Relaxed crystal structures

Bi2Ni6O11 (P-1), relaxed in r2SCAN+U:
{"group": "P-1", "cell": {"a": 5.27, "b": 5.146, "c": 8.387, "alpha": 82.53, "beta": 85.01, "gamma": 78.34}, "sites": [["Ni", "2i", 0.2881, 0.0825, 0.1276], ["Ni", "2i", 0.1665, 0.1784, 0.776], ["Ni", "2i", 0.7672, 0.3616, 0.0446], ["Bi", "2i", 0.6394, 0.4847, 0.6681], ["O", "1a", 0, 0, 0], ["O", "2i", 0.5799, 0.1816, 0.2316], ["O", "2i", 0.3121, 0.3763, 0.5779], ["O", "2i", 0.923, 0.5389, 0.8382], ["O", "2i", 0.5378, 0.719, 0.097], ["O", "2i", 0.1341, 0.89, 0.3238]]}

Ni6Sb2O11 (P-1), relaxed in r2SCAN+U:
{"group": "P-1", "cell": {"a": 5.136, "b": 5.223, "c": 7.855, "alpha": 83.71, "beta": 90.27, "gamma": 80.86}, "sites": [["Ni", "2i", 0.3267, 0.0784, 0.1432], ["Ni", "2i", 0.1476, 0.1823, 0.7838], ["Ni", "2i", 0.7578, 0.3695, 0.0329], ["Sb", "2i", 0.9217, 0.2808, 0.4052], ["O", "1a", 0, 0, 0], ["O", "2i", 0.6565, 0.1767, 0.2619], ["O", "2i", 0.2305, 0.3668, 0.5455], ["O", "2i", 0.9358, 0.5658, 0.8132], ["O", "2i", 0.5565, 0.7387, 0.0738], ["O", "2i", 0.1474, 0.9326, 0.3709]]}

Ni6Sb2O11 (P-1), relaxed in r2SCAN+U:
{"group": "P-1", "cell": {"a": 5.245, "b": 5.14, "c": 7.961, "alpha": 83.72, "beta": 87.12, "gamma": 78.35}, "sites": [["Ni", "2i", 0.2922, 0.083, 0.1375], ["Ni", "2i", 0.1611, 0.1712, 0.7587], ["Ni", "2i", 0.774, 0.3604, 0.0478], ["Sb", "2i", 0.6227, 0.4716, 0.6723], ["O", "1a", 0, 0, 0], ["O", "2i", 0.5857, 0.1992, 0.2445], ["O", "2i", 0.3197, 0.3776, 0.562], ["O", "2i", 0.9058, 0.5366, 0.8249], ["O", "2i", 0.5369, 0.7136, 0.1071], ["O", "2i", 0.1596, 0.8769, 0.3393]]}

BaBi2NiO6 (P21), relaxed in r2SCAN+U:
{"group": "P2_1", "cell": {"a": 5.769, "b": 5.874, "c": 8.274, "beta": 91.03}, "sites": [["Bi", "2a", 0.7623, 0.065, -0.0334], ["Ba", "2a", 0.7539, 0.9649, 0.4953], ["Ni", "2a", 0.7566, 0.499, 0.7533], ["Bi", "2a", 0.2579, -0.0202, 0.7529], ["O", "2a", 0.8277, 0.4493, -0.0037], ["O", "2a", 0.7134, 0.495, 0.4988], ["O", "2a", 0.488, 0.2542, 0.798], ["O", "2a", 0.0467, 0.6933, 0.7337], ["O", "2a", 0.9532, 0.1869, 0.7476], ["O", "2a", 0.5556, 0.7792, 0.7918]]}

BiNiReO6 (P-1), relaxed in r2SCAN+U:
{"group": "P-1", "cell": {"a": 6.079, "b": 5.595, "c": 9.127, "alpha": 87.59, "beta": 72.02, "gamma": 69.44}, "sites": [["Ni", "1a", 0, 0, 0], ["Ni", "1c", 0, 0.5, 0], ["Bi", "2i", 0.4443, 0.2567, 0.131], ["Re", "2i", 0.9192, 0.7824, 0.3459], ["O", "2i", 0.2742, 0.1407, 0.9824], ["O", "2i", 0.2514, 0.6483, 0.0199], ["O", "2i", 0.8345, 0.056, 0.2449], ["O", "2i", 0.9148, 0.5211, 0.2496], ["O", "2i", 0.2136, 0.7145, 0.3532], ["O", "2i", 0.7228, 0.8256, 0.5309]]}
